Relaxed structures from a DFT study of these cases:
- a 2-atom Pt cluster on TiN(111), with a full layer of O in the places of the next N
- a single Pt adatom on TiN(111), with a full layer of O in the places of the next N
- a 3-atom Pt cluster on TiN(111), with a full layer of O in the places of the next N
- a 4-atom Pt cluster on TiN(111), with a full layer of O in the places of the next N
- a 5-atom Pt cluster on TiN(111), with a full layer of O in the places of the next N
- a 6-atom Pt cluster on TiN(111), with a full layer of O in the places of the next N

They can include metastable forms and reference structures, such as a clean host or a free molecule. Learned potentials proposed many of the starting structures, and made any amorphous part.

A slab (N36O24Pt4Ti48, net moment 2.8 μB), relaxed in r2SCAN+rVV10 with the first 48 atoms held:
112
Lattice="10.3475 0 0 -5.1737 8.9612 0 0 0 27.7" pbc="T T F"
O 1.725 0 2
O 6.898 0 2
O -0.862 1.494 2
O 4.311 1.494 2
O 1.725 2.987 2
O 6.898 2.987 2
O -0.862 4.481 2
O 4.311 4.481 2
O -3.449 5.974 2
O 1.725 5.974 2
O -0.862 7.468 2
O 4.311 7.468 2
Ti 3.449 0 2.95
Ti 8.623 0 2.95
Ti 0.862 1.494 2.95
Ti 6.036 1.494 2.95
Ti -1.725 2.987 2.95
Ti 3.449 2.987 2.95
Ti 0.862 4.481 2.95
Ti 6.036 4.481 2.95
Ti -1.725 5.974 2.95
Ti 3.449 5.974 2.95
Ti -4.312 7.468 2.95
Ti 0.862 7.468 2.95
N 0 0 4.17
N 5.174 0 4.17
N 2.587 1.494 4.17
N 7.761 1.494 4.17
N 0 2.987 4.17
N 5.174 2.987 4.17
N -2.587 4.481 4.17
N 2.587 4.481 4.17
N 0 5.974 4.17
N 5.174 5.974 4.17
N -2.587 7.468 4.17
N 2.587 7.468 4.17
Ti 1.725 0 5.389
Ti 6.898 0 5.389
Ti -0.862 1.494 5.389
Ti 4.311 1.494 5.389
Ti 1.725 2.987 5.389
Ti 6.898 2.987 5.389
Ti -0.862 4.481 5.389
Ti 4.311 4.481 5.389
Ti -3.449 5.974 5.389
Ti 1.725 5.974 5.389
Ti -0.862 7.468 5.389
Ti 4.311 7.468 5.389
N 3.456 0 6.608
N 8.623 0 6.61
N 0.862 1.49 6.609
N 6.039 1.495 6.609
N 3.449 2.987 6.607
N 8.62 2.985 6.609
N 0.859 4.474 6.608
N 6.032 4.487 6.608
N -1.724 5.974 6.607
N 3.446 5.977 6.609
N -4.312 7.471 6.609
N 0.866 7.466 6.609
Ti 5.187 0 7.824
Ti 10.337 0 7.834
Ti 2.59 1.491 7.809
Ti 7.766 1.484 7.834
Ti -0.007 2.975 7.823
Ti 5.174 2.991 7.809
Ti 2.583 4.479 7.809
Ti 7.757 4.482 7.809
Ti 0 5.97 7.809
Ti 5.167 5.986 7.824
Ti -2.583 7.47 7.809
Ti 2.592 7.477 7.835
N 1.731 0 9.054
N 6.894 0 9.066
N -0.86 1.498 9.066
N 4.303 1.495 9.055
N 1.73 2.994 9.055
N 6.895 2.993 9.054
N -0.859 4.489 9.055
N 4.315 4.472 9.055
N -3.443 5.967 9.055
N 1.721 5.969 9.054
N -0.871 7.466 9.055
N 4.314 7.464 9.066
Ti 8.623 0 10.227
Ti 3.442 0 10.314
Ti 0.869 1.515 10.27
Ti 6.015 1.489 10.269
Ti -1.71 3.003 10.269
Ti 3.45 2.988 10.309
Ti 0.866 4.487 10.313
Ti 6.04 4.475 10.314
Ti -1.724 5.975 10.309
Ti 3.464 5.959 10.269
Ti 6.042 7.448 10.269
Ti 0.841 7.473 10.269
O 5.167 0 11.228
O 2.596 1.492 11.232
O 0.003 2.993 11.228
O 5.171 2.996 11.232
O 2.58 4.474 11.232
O 7.754 4.487 11.232
O -0.003 5.965 11.232
O 5.177 5.968 11.228
O -2.578 7.47 11.232
O 0.082 0 11.295
O 7.72 1.565 11.295
O 2.546 7.397 11.295
Pt 10.089 0 13.355
Pt 7.89 1.269 13.354
Pt 2.716 7.692 13.354
Pt 8.623 0 15.42

A slab (N36O24Pt4Ti48, net moment 1 μB), relaxed in r2SCAN+rVV10 with the first 48 atoms held:
112
Lattice="10.3475 0 0 -5.1737 8.9612 0 0 0 27.7" pbc="T T F"
O 1.725 0 2
O 6.898 0 2
O -0.862 1.494 2
O 4.311 1.494 2
O 1.725 2.987 2
O 6.898 2.987 2
O -0.862 4.481 2
O 4.311 4.481 2
O -3.449 5.974 2
O 1.725 5.974 2
O -0.862 7.468 2
O 4.311 7.468 2
Ti 3.449 0 2.95
Ti 8.623 0 2.95
Ti 0.862 1.494 2.95
Ti 6.036 1.494 2.95
Ti -1.725 2.987 2.95
Ti 3.449 2.987 2.95
Ti 0.862 4.481 2.95
Ti 6.036 4.481 2.95
Ti -1.725 5.974 2.95
Ti 3.449 5.974 2.95
Ti -4.312 7.468 2.95
Ti 0.862 7.468 2.95
N 0 0 4.17
N 5.174 0 4.17
N 2.587 1.494 4.17
N 7.761 1.494 4.17
N 0 2.987 4.17
N 5.174 2.987 4.17
N -2.587 4.481 4.17
N 2.587 4.481 4.17
N 0 5.974 4.17
N 5.174 5.974 4.17
N -2.587 7.468 4.17
N 2.587 7.468 4.17
Ti 1.725 0 5.389
Ti 6.898 0 5.389
Ti -0.862 1.494 5.389
Ti 4.311 1.494 5.389
Ti 1.725 2.987 5.389
Ti 6.898 2.987 5.389
Ti -0.862 4.481 5.389
Ti 4.311 4.481 5.389
Ti -3.449 5.974 5.389
Ti 1.725 5.974 5.389
Ti -0.862 7.468 5.389
Ti 4.311 7.468 5.389
N 0.875 1.481 6.617
N 6.016 1.483 6.6
N -1.714 2.989 6.591
N 3.442 2.966 6.602
N 0.873 4.459 6.599
N 6.048 4.509 6.59
N -1.722 5.995 6.614
N 3.453 5.977 6.607
N -4.299 7.481 6.618
N 0.843 7.477 6.602
N -1.732 8.959 6.619
N 3.431 8.959 6.6
Ti 7.737 1.521 7.74
Ti 5.185 3.031 7.729
Ti 0.001 2.968 7.817
Ti -2.569 4.482 7.774
Ti 2.608 4.459 7.771
Ti 0.043 5.947 7.774
Ti 5.191 6.002 7.823
Ti 2.543 7.458 7.786
Ti 5.125 8.956 7.791
Ti 2.599 1.455 7.906
Ti -2.584 7.505 7.894
Ti -0.05 8.935 7.886
N 9.452 1.501 9.02
N 4.357 1.594 8.957
N 6.905 3.015 9.002
N -0.848 4.447 9.021
N 4.323 4.498 9.023
N 1.729 5.956 9.047
N -0.784 7.387 9.022
N 4.3 7.468 9.035
N 1.676 8.958 9.036
N 1.741 2.947 9.072
N -3.455 5.995 9.064
N -3.533 8.96 9.078
Ti 8.518 0.016 10.159
Ti 5.974 1.534 10.211
Ti 3.509 2.973 10.243
Ti 0.936 4.416 10.25
Ti -1.702 5.95 10.155
Ti 6.06 4.54 10.309
Ti 3.428 6.022 10.289
Ti 1.057 1.417 10.444
Ti -1.683 2.946 10.36
Ti -4.191 7.557 10.441
Ti 0.699 7.541 10.562
O 10.143 0.046 11.2
O 5.091 0.204 11.167
O 7.733 1.521 11.173
O -0.004 2.949 11.21
O 5.213 3.035 11.196
O 7.77 4.429 11.184
O 2.62 4.503 11.191
O 5.154 5.985 11.199
O -2.451 7.361 11.222
O 2.551 7.472 11.183
O 2.754 1.575 11.316
O 0.001 5.813 11.274
Ti -1.782 8.843 12.3
Pt -4.239 8.847 12.839
Pt -0.041 7.076 12.927
Pt 4.994 0.164 14.291
Pt -2.559 8.393 14.582

A slab (N36O24Pt4Ti48, net moment 0.7 μB), relaxed in r2SCAN+rVV10 with the first 48 atoms held:
112
Lattice="10.3475 0 0 -5.1737 8.9612 0 0 0 27.7" pbc="T T F"
O 1.725 0 2
O 6.898 0 2
O -0.862 1.494 2
O 4.311 1.494 2
O 1.725 2.987 2
O 6.898 2.987 2
O -0.862 4.481 2
O 4.311 4.481 2
O -3.449 5.974 2
O 1.725 5.974 2
O -0.862 7.468 2
O 4.311 7.468 2
Ti 3.449 0 2.95
Ti 8.623 0 2.95
Ti 0.862 1.494 2.95
Ti 6.036 1.494 2.95
Ti -1.725 2.987 2.95
Ti 3.449 2.987 2.95
Ti 0.862 4.481 2.95
Ti 6.036 4.481 2.95
Ti -1.725 5.974 2.95
Ti 3.449 5.974 2.95
Ti -4.312 7.468 2.95
Ti 0.862 7.468 2.95
N 0 0 4.17
N 5.174 0 4.17
N 2.587 1.494 4.17
N 7.761 1.494 4.17
N 0 2.987 4.17
N 5.174 2.987 4.17
N -2.587 4.481 4.17
N 2.587 4.481 4.17
N 0 5.974 4.17
N 5.174 5.974 4.17
N -2.587 7.468 4.17
N 2.587 7.468 4.17
Ti 1.725 0 5.389
Ti 6.898 0 5.389
Ti -0.862 1.494 5.389
Ti 4.311 1.494 5.389
Ti 1.725 2.987 5.389
Ti 6.898 2.987 5.389
Ti -0.862 4.481 5.389
Ti 4.311 4.481 5.389
Ti -3.449 5.974 5.389
Ti 1.725 5.974 5.389
Ti -0.862 7.468 5.389
Ti 4.311 7.468 5.389
N 3.448 0.006 6.612
N 0.865 1.498 6.594
N 6.015 1.491 6.603
N -1.716 2.989 6.603
N 3.442 2.981 6.607
N 0.859 4.481 6.611
N 6.036 4.479 6.609
N -1.709 5.964 6.604
N 3.455 5.988 6.602
N -4.311 7.477 6.603
N 0.86 7.467 6.619
N 3.453 8.959 6.608
Ti 7.729 1.502 7.741
Ti 0.029 0.039 7.84
Ti 5.146 2.986 7.818
Ti -2.567 4.471 7.811
Ti 2.602 4.508 7.76
Ti 5.184 5.999 7.805
Ti -2.571 7.442 7.754
Ti 2.591 7.479 7.834
Ti -0.014 8.958 7.844
Ti 2.543 1.495 7.859
Ti 0.016 2.952 7.855
Ti 0.013 5.962 7.854
N 9.433 1.514 8.98
N 1.76 3.03 9.003
N 6.891 2.988 9.043
N -0.863 4.476 9.05
N 4.316 4.475 9.047
N 6.895 5.964 9.043
N 4.323 7.471 9.026
N -3.418 8.905 8.998
N 6.888 -0.001 9.068
N 4.3 1.495 9.052
N 1.711 5.99 9.1
N -0.85 7.458 9.096
Ti 3.38 0.016 10.229
Ti 8.679 0.086 10.153
Ti -1.682 2.961 10.223
Ti 0.882 4.395 10.206
Ti -4.312 7.524 10.217
Ti 6.068 1.488 10.297
Ti 3.38 2.935 10.255
Ti 3.449 5.89 10.255
Ti -1.783 6 10.282
Ti 6.026 4.473 10.405
Ti 0.842 7.448 10.585
O 5.153 0.056 11.211
O 7.771 1.503 11.203
O 5.177 2.995 11.203
O 2.588 4.455 11.223
O 7.735 4.468 11.204
O 5.189 5.965 11.195
O -2.612 7.478 11.226
O 2.722 7.506 11.193
O -0.01 2.978 11.33
O -0.091 5.857 11.307
O 5.163 8.941 11.294
O 2.586 1.492 11.377
Ti 0.815 1.47 12.036
Pt 0.833 6.725 12.987
Pt 3.068 7.709 13.196
Pt 0.363 1.685 14.26
Pt 4.846 8.323 14.628

A slab (N36O24Pt4Ti48, net moment 2.7 μB), relaxed in RPBE with the first 48 atoms held:
112
Lattice="10.3475 0 0 -5.1737 8.9612 0 0 0 27.7" pbc="T T F"
O 1.725 0 2
O 6.898 0 2
O -0.862 1.494 2
O 4.311 1.494 2
O 1.725 2.987 2
O 6.898 2.987 2
O -0.862 4.481 2
O 4.311 4.481 2
O -3.449 5.974 2
O 1.725 5.974 2
O -0.862 7.468 2
O 4.311 7.468 2
Ti 3.449 0 2.95
Ti 8.623 0 2.95
Ti 0.862 1.494 2.95
Ti 6.036 1.494 2.95
Ti -1.725 2.987 2.95
Ti 3.449 2.987 2.95
Ti 0.862 4.481 2.95
Ti 6.036 4.481 2.95
Ti -1.725 5.974 2.95
Ti 3.449 5.974 2.95
Ti -4.312 7.468 2.95
Ti 0.862 7.468 2.95
N 0 0 4.17
N 5.174 0 4.17
N 2.587 1.494 4.17
N 7.761 1.494 4.17
N 0 2.987 4.17
N 5.174 2.987 4.17
N -2.587 4.481 4.17
N 2.587 4.481 4.17
N 0 5.974 4.17
N 5.174 5.974 4.17
N -2.587 7.468 4.17
N 2.587 7.468 4.17
Ti 1.725 0 5.389
Ti 6.898 0 5.389
Ti -0.862 1.494 5.389
Ti 4.311 1.494 5.389
Ti 1.725 2.987 5.389
Ti 6.898 2.987 5.389
Ti -0.862 4.481 5.389
Ti 4.311 4.481 5.389
Ti -3.449 5.974 5.389
Ti 1.725 5.974 5.389
Ti -0.862 7.468 5.389
Ti 4.311 7.468 5.389
N 3.457 0 6.641
N 8.623 0 6.643
N 0.862 1.49 6.642
N 6.04 1.495 6.642
N 3.449 2.987 6.64
N 8.62 2.985 6.642
N 0.859 4.474 6.641
N 6.032 4.487 6.641
N -1.724 5.974 6.64
N 3.446 5.977 6.642
N -4.312 7.472 6.642
N 0.866 7.466 6.642
Ti 5.189 0 7.88
Ti 10.337 0 7.89
Ti 2.589 1.49 7.866
Ti 7.766 1.485 7.89
Ti -0.008 2.974 7.88
Ti 5.175 2.991 7.866
Ti 2.583 4.48 7.866
Ti 7.756 4.481 7.866
Ti 0.001 5.97 7.866
Ti 5.166 5.987 7.88
Ti -2.584 7.471 7.866
Ti 2.592 7.476 7.89
N 1.731 0 9.129
N 6.896 0 9.141
N -0.861 1.495 9.142
N 4.305 1.495 9.127
N 1.729 2.991 9.127
N 6.895 2.993 9.129
N -0.861 4.487 9.127
N 4.313 4.475 9.127
N -3.445 5.97 9.127
N 1.721 5.968 9.129
N -0.868 7.466 9.127
N 4.312 7.466 9.141
Ti 8.623 0 10.323
Ti 3.446 0 10.403
Ti 0.866 1.509 10.362
Ti 6.021 1.49 10.362
Ti -1.714 2.998 10.362
Ti 3.45 2.987 10.399
Ti 0.864 4.484 10.403
Ti 6.038 4.478 10.404
Ti -1.724 5.975 10.398
Ti 3.46 5.963 10.362
Ti 0.847 7.472 10.362
Ti 6.04 7.453 10.362
O 0.07 0 11.448
O 5.167 0 11.353
O 2.598 1.492 11.357
O 7.726 1.554 11.447
O 0.003 2.993 11.353
O 5.17 2.998 11.357
O 2.579 4.472 11.357
O 7.753 4.49 11.357
O -0.004 5.963 11.357
O 5.177 5.968 11.353
O 2.552 7.407 11.447
O -2.575 7.47 11.357
Pt 7.882 1.282 13.579
Pt 2.708 7.677 13.579
Pt 4.932 8.96 13.579
Pt 3.449 8.96 15.69

A slab (N36O24Pt4Ti48, net moment 2.4 μB), relaxed in PBEsol with the first 48 atoms held:
112
Lattice="10.3475 0 0 -5.1737 8.9612 0 0 0 27.7" pbc="T T F"
O 1.725 0 2
O 6.898 0 2
O -0.862 1.494 2
O 4.311 1.494 2
O 1.725 2.987 2
O 6.898 2.987 2
O -0.862 4.481 2
O 4.311 4.481 2
O -3.449 5.974 2
O 1.725 5.974 2
O -0.862 7.468 2
O 4.311 7.468 2
Ti 3.449 0 2.95
Ti 8.623 0 2.95
Ti 0.862 1.494 2.95
Ti 6.036 1.494 2.95
Ti -1.725 2.987 2.95
Ti 3.449 2.987 2.95
Ti 0.862 4.481 2.95
Ti 6.036 4.481 2.95
Ti -1.725 5.974 2.95
Ti 3.449 5.974 2.95
Ti -4.312 7.468 2.95
Ti 0.862 7.468 2.95
N 0 0 4.17
N 5.174 0 4.17
N 2.587 1.494 4.17
N 7.761 1.494 4.17
N 0 2.987 4.17
N 5.174 2.987 4.17
N -2.587 4.481 4.17
N 2.587 4.481 4.17
N 0 5.974 4.17
N 5.174 5.974 4.17
N -2.587 7.468 4.17
N 2.587 7.468 4.17
Ti 1.725 0 5.389
Ti 6.898 0 5.389
Ti -0.862 1.494 5.389
Ti 4.311 1.494 5.389
Ti 1.725 2.987 5.389
Ti 6.898 2.987 5.389
Ti -0.862 4.481 5.389
Ti 4.311 4.481 5.389
Ti -3.449 5.974 5.389
Ti 1.725 5.974 5.389
Ti -0.862 7.468 5.389
Ti 4.311 7.468 5.389
N 3.457 0 6.594
N 8.623 0 6.597
N 0.861 1.489 6.596
N 6.041 1.494 6.596
N 3.449 2.987 6.593
N 8.62 2.983 6.596
N 0.859 4.474 6.594
N 6.032 4.487 6.594
N -1.724 5.974 6.593
N 3.446 5.978 6.596
N -4.313 7.473 6.596
N 0.867 7.467 6.596
Ti 5.188 0 7.802
Ti 10.336 0 7.816
Ti 2.589 1.491 7.787
Ti 7.766 1.484 7.816
Ti -0.007 2.975 7.801
Ti 5.175 2.991 7.787
Ti 2.583 4.48 7.787
Ti 7.757 4.481 7.787
Ti 0.001 5.971 7.787
Ti 5.167 5.986 7.802
Ti -2.584 7.47 7.787
Ti 2.592 7.477 7.816
N 1.732 0 9.02
N 6.895 0 9.036
N -0.86 1.497 9.036
N 4.303 1.495 9.018
N 1.73 2.994 9.018
N 6.894 2.994 9.02
N -0.859 4.489 9.018
N 4.314 4.473 9.018
N -3.443 5.968 9.018
N 1.721 5.968 9.02
N -0.871 7.466 9.018
N 4.313 7.465 9.036
Ti 8.623 0 10.189
Ti 0.871 1.516 10.225
Ti 6.013 1.49 10.225
Ti -1.71 3.006 10.225
Ti 3.464 5.956 10.225
Ti 6.044 7.446 10.225
Ti 0.839 7.472 10.225
Ti 3.443 0 10.266
Ti 3.45 2.987 10.26
Ti 0.865 4.486 10.266
Ti 6.039 4.476 10.266
Ti -1.724 5.975 10.26
O 5.165 0 11.187
O 2.599 1.492 11.188
O 0.004 2.995 11.187
O 5.169 2.999 11.188
O 2.579 4.471 11.188
O 7.753 4.49 11.188
O -0.005 5.963 11.188
O 5.178 5.967 11.187
O -2.575 7.47 11.188
O 0.092 0 11.269
O 7.715 1.573 11.269
O 2.541 7.388 11.269
Pt 10.08 0.001 13.286
Pt 7.893 1.263 13.287
Pt 2.72 7.699 13.286
Pt 8.622 0 15.357

A slab (N36O24Pt5Ti48, net moment 0.4 μB), relaxed in r2SCAN+rVV10 with the first 48 atoms held:
113
Lattice="10.3475 0 0 -5.1737 8.9612 0 0 0 27.7" pbc="T T F"
O 1.725 0 2
O 6.898 0 2
O -0.862 1.494 2
O 4.311 1.494 2
O 1.725 2.987 2
O 6.898 2.987 2
O -0.862 4.481 2
O 4.311 4.481 2
O -3.449 5.974 2
O 1.725 5.974 2
O -0.862 7.468 2
O 4.311 7.468 2
Ti 3.449 0 2.95
Ti 8.623 0 2.95
Ti 0.862 1.494 2.95
Ti 6.036 1.494 2.95
Ti -1.725 2.987 2.95
Ti 3.449 2.987 2.95
Ti 0.862 4.481 2.95
Ti 6.036 4.481 2.95
Ti -1.725 5.974 2.95
Ti 3.449 5.974 2.95
Ti -4.312 7.468 2.95
Ti 0.862 7.468 2.95
N 0 0 4.17
N 5.174 0 4.17
N 2.587 1.494 4.17
N 7.761 1.494 4.17
N 0 2.987 4.17
N 5.174 2.987 4.17
N -2.587 4.481 4.17
N 2.587 4.481 4.17
N 0 5.974 4.17
N 5.174 5.974 4.17
N -2.587 7.468 4.17
N 2.587 7.468 4.17
Ti 1.725 0 5.389
Ti 6.898 0 5.389
Ti -0.862 1.494 5.389
Ti 4.311 1.494 5.389
Ti 1.725 2.987 5.389
Ti 6.898 2.987 5.389
Ti -0.862 4.481 5.389
Ti 4.311 4.481 5.389
Ti -3.449 5.974 5.389
Ti 1.725 5.974 5.389
Ti -0.862 7.468 5.389
Ti 4.311 7.468 5.389
N 3.444 0.007 6.607
N 8.622 0.008 6.597
N 0.869 1.505 6.614
N 6.033 1.494 6.605
N -1.716 2.987 6.607
N 3.446 2.99 6.617
N 0.866 4.479 6.617
N 6.036 4.475 6.606
N -1.723 5.972 6.605
N 3.445 5.968 6.615
N -4.304 7.471 6.597
N 0.857 7.465 6.606
Ti 7.758 1.495 7.815
Ti 5.175 2.986 7.829
Ti 7.762 4.476 7.807
Ti -0.002 5.975 7.829
Ti 5.19 5.981 7.775
Ti -2.583 7.466 7.815
Ti 2.585 7.485 7.775
Ti -0.005 8.96 7.807
Ti 5.173 8.96 7.784
Ti 2.591 1.507 7.85
Ti 0.011 2.998 7.851
Ti 2.582 4.472 7.853
N 6.902 0.007 9.039
N 9.471 1.479 9.04
N 6.882 2.989 9.041
N -3.446 5.981 9.039
N -0.853 7.454 9.04
N 4.321 7.484 9.021
N -3.455 8.942 9.04
N 4.298 1.513 9.087
N 1.731 2.999 9.121
N -0.839 4.479 9.088
N 4.317 4.476 9.052
N 1.717 5.977 9.052
Ti 0.84 1.453 10.227
Ti 6.036 4.503 10.248
Ti 0.882 7.481 10.246
Ti 8.615 0.034 10.321
Ti 6.014 1.488 10.279
Ti 8.54 3.002 10.255
Ti -1.72 5.953 10.278
Ti 3.479 6.027 10.261
Ti -4.278 7.477 10.319
Ti -1.671 8.897 10.255
Ti 3.401 2.95 10.429
Ti 0.852 4.422 10.431
O 2.664 4.617 11.133
O 5.182 0 11.233
O 7.745 1.479 11.226
O 7.755 4.488 11.233
O 5.18 6.005 11.203
O -2.591 7.446 11.226
O 2.61 7.489 11.203
O 5.149 8.918 11.219
O 2.545 1.282 11.273
O -0.159 2.843 11.271
O 5.254 3.038 11.316
O 0.004 6.072 11.318
Pt 2.839 2.445 12.947
Pt 0.68 3.692 12.948
Pt 5 3.612 13.478
Pt 0.59 6.149 13.475
Pt 2.706 4.713 14.018

A slab (N36O24Pt5Ti48), relaxed in r2SCAN+rVV10 with the first 48 atoms held:
113
Lattice="10.3475 0 0 -5.1737 8.9612 0 0 0 27.7" pbc="T T F"
O 1.725 0 2
O 6.898 0 2
O -0.862 1.494 2
O 4.311 1.494 2
O 1.725 2.987 2
O 6.898 2.987 2
O -0.862 4.481 2
O 4.311 4.481 2
O -3.449 5.974 2
O 1.725 5.974 2
O -0.862 7.468 2
O 4.311 7.468 2
Ti 3.449 0 2.95
Ti 8.623 0 2.95
Ti 0.862 1.494 2.95
Ti 6.036 1.494 2.95
Ti -1.725 2.987 2.95
Ti 3.449 2.987 2.95
Ti 0.862 4.481 2.95
Ti 6.036 4.481 2.95
Ti -1.725 5.974 2.95
Ti 3.449 5.974 2.95
Ti -4.312 7.468 2.95
Ti 0.862 7.468 2.95
N 0 0 4.17
N 5.174 0 4.17
N 2.587 1.494 4.17
N 7.761 1.494 4.17
N 0 2.987 4.17
N 5.174 2.987 4.17
N -2.587 4.481 4.17
N 2.587 4.481 4.17
N 0 5.974 4.17
N 5.174 5.974 4.17
N -2.587 7.468 4.17
N 2.587 7.468 4.17
Ti 1.725 0 5.389
Ti 6.898 0 5.389
Ti -0.862 1.494 5.389
Ti 4.311 1.494 5.389
Ti 1.725 2.987 5.389
Ti 6.898 2.987 5.389
Ti -0.862 4.481 5.389
Ti 4.311 4.481 5.389
Ti -3.449 5.974 5.389
Ti 1.725 5.974 5.389
Ti -0.862 7.468 5.389
Ti 4.311 7.468 5.389
N 3.453 0.003 6.603
N 0.867 1.499 6.599
N 6.034 1.493 6.612
N -1.722 2.992 6.598
N 3.455 2.993 6.604
N 0.866 4.49 6.607
N 6.037 4.478 6.607
N -1.723 5.973 6.612
N 3.448 5.974 6.62
N 0.861 7.468 6.608
N 6.03 7.46 6.604
N 3.445 8.953 6.607
Ti 0.003 0 7.777
Ti 2.597 1.5 7.817
Ti 7.772 1.498 7.763
Ti 0.001 2.996 7.813
Ti 5.174 2.995 7.834
Ti 2.589 4.474 7.825
Ti 7.763 4.473 7.827
Ti 0.008 5.987 7.837
Ti 5.183 5.96 7.832
Ti -2.593 7.475 7.766
Ti 2.565 7.469 7.837
Ti -0.002 8.954 7.836
N 1.73 0.003 9.032
N -0.86 1.503 9.028
N 4.318 1.476 9.04
N 1.718 2.973 9.038
N -0.888 4.475 9.034
N 4.319 7.473 9.031
N 6.891 2.998 9.068
N 4.343 4.485 9.1
N 1.708 6.011 9.11
N 6.882 5.97 9.056
N -0.846 7.463 9.078
N 1.731 8.948 9.06
Ti 6.072 1.454 10.211
Ti 3.446 2.931 10.199
Ti 0.806 4.442 10.185
Ti -1.779 5.985 10.214
Ti 8.652 0.05 10.264
Ti 0.888 1.532 10.313
Ti 8.608 2.996 10.285
Ti 3.447 5.958 10.284
Ti -4.289 7.518 10.288
Ti -1.711 8.955 10.27
Ti 5.996 4.486 10.52
Ti 0.892 7.422 10.62
O 0.016 0.024 11.201
O 2.581 1.468 11.22
O 7.778 1.494 11.213
O -0.024 2.966 11.218
O 2.52 4.398 11.201
O 7.76 4.467 11.241
O 5.205 6.083 11.198
O -2.596 7.479 11.213
O 2.697 7.551 11.191
O 5.205 2.876 11.306
O -0.131 5.907 11.312
O -0.008 8.958 11.251
Pt 2.944 5.072 13.031
Pt 5.09 3.874 13.102
Pt 0.867 6.458 13.06
Pt 2.682 7.022 14.639
Pt 4.301 5.047 15.145

A slab (N36O24Pt5Ti48, net moment 1 μB), relaxed in r2SCAN+rVV10 with the first 48 atoms held:
113
Lattice="10.3475 0 0 -5.1737 8.9612 0 0 0 27.7" pbc="T T F"
O 1.725 0 2
O 6.898 0 2
O -0.862 1.494 2
O 4.311 1.494 2
O 1.725 2.987 2
O 6.898 2.987 2
O -0.862 4.481 2
O 4.311 4.481 2
O -3.449 5.974 2
O 1.725 5.974 2
O -0.862 7.468 2
O 4.311 7.468 2
Ti 3.449 0 2.95
Ti 8.623 0 2.95
Ti 0.862 1.494 2.95
Ti 6.036 1.494 2.95
Ti -1.725 2.987 2.95
Ti 3.449 2.987 2.95
Ti 0.862 4.481 2.95
Ti 6.036 4.481 2.95
Ti -1.725 5.974 2.95
Ti 3.449 5.974 2.95
Ti -4.312 7.468 2.95
Ti 0.862 7.468 2.95
N 0 0 4.17
N 5.174 0 4.17
N 2.587 1.494 4.17
N 7.761 1.494 4.17
N 0 2.987 4.17
N 5.174 2.987 4.17
N -2.587 4.481 4.17
N 2.587 4.481 4.17
N 0 5.974 4.17
N 5.174 5.974 4.17
N -2.587 7.468 4.17
N 2.587 7.468 4.17
Ti 1.725 0 5.389
Ti 6.898 0 5.389
Ti -0.862 1.494 5.389
Ti 4.311 1.494 5.389
Ti 1.725 2.987 5.389
Ti 6.898 2.987 5.389
Ti -0.862 4.481 5.389
Ti 4.311 4.481 5.389
Ti -3.449 5.974 5.389
Ti 1.725 5.974 5.389
Ti -0.862 7.468 5.389
Ti 4.311 7.468 5.389
N 3.447 0.001 6.609
N 0.863 1.494 6.611
N 6.033 1.493 6.609
N -1.724 2.986 6.606
N 3.45 2.989 6.609
N 0.865 4.482 6.609
N 6.041 4.478 6.608
N -1.723 5.971 6.609
N 3.449 5.975 6.61
N 0.858 7.471 6.607
N 6.037 7.463 6.608
N 3.445 8.96 6.609
Ti 5.167 0.004 7.83
Ti 2.589 1.499 7.821
Ti 7.755 1.495 7.807
Ti 0.001 2.991 7.818
Ti 5.169 2.989 7.821
Ti -2.576 4.475 7.832
Ti 2.588 4.476 7.829
Ti 0.004 5.975 7.819
Ti 5.178 5.961 7.82
Ti -2.586 7.461 7.807
Ti 2.572 7.463 7.824
Ti 5.17 8.952 7.798
N 4.32 7.479 9.049
N -0.862 1.494 9.054
N 4.313 1.487 9.062
N 1.725 2.979 9.061
N 6.902 2.986 9.061
N -0.878 4.478 9.054
N 4.32 4.477 9.064
N 1.718 5.985 9.058
N 6.891 5.984 9.055
N -0.862 7.469 9.064
N -3.449 8.96 9.055
N 1.735 8.956 9.056
Ti 0.818 4.478 10.213
Ti 3.472 6.007 10.246
Ti 3.465 0.001 10.316
Ti 8.625 0.011 10.309
Ti 0.873 1.517 10.318
Ti 6.057 1.472 10.26
Ti -1.732 3 10.325
Ti 3.474 2.955 10.257
Ti 6.043 4.5 10.289
Ti -1.752 5.978 10.266
Ti -4.303 7.474 10.32
Ti 0.876 7.478 10.312
O 0.004 0.004 11.22
O 2.573 1.471 11.227
O 7.777 1.493 11.233
O -0.012 2.973 11.225
O -2.581 4.472 11.237
O 2.577 4.497 11.205
O 5.176 5.989 11.221
O -2.595 7.479 11.235
O 2.607 7.477 11.216
O -0.009 8.959 11.238
O 5.239 2.961 11.328
O -0.05 5.997 11.326
Pt 2.59 4.54 13.207
Pt 4.652 3.204 13.277
Pt 0.52 5.853 13.291
Pt 3.274 3.465 15.337
Pt 1.934 5.647 15.335
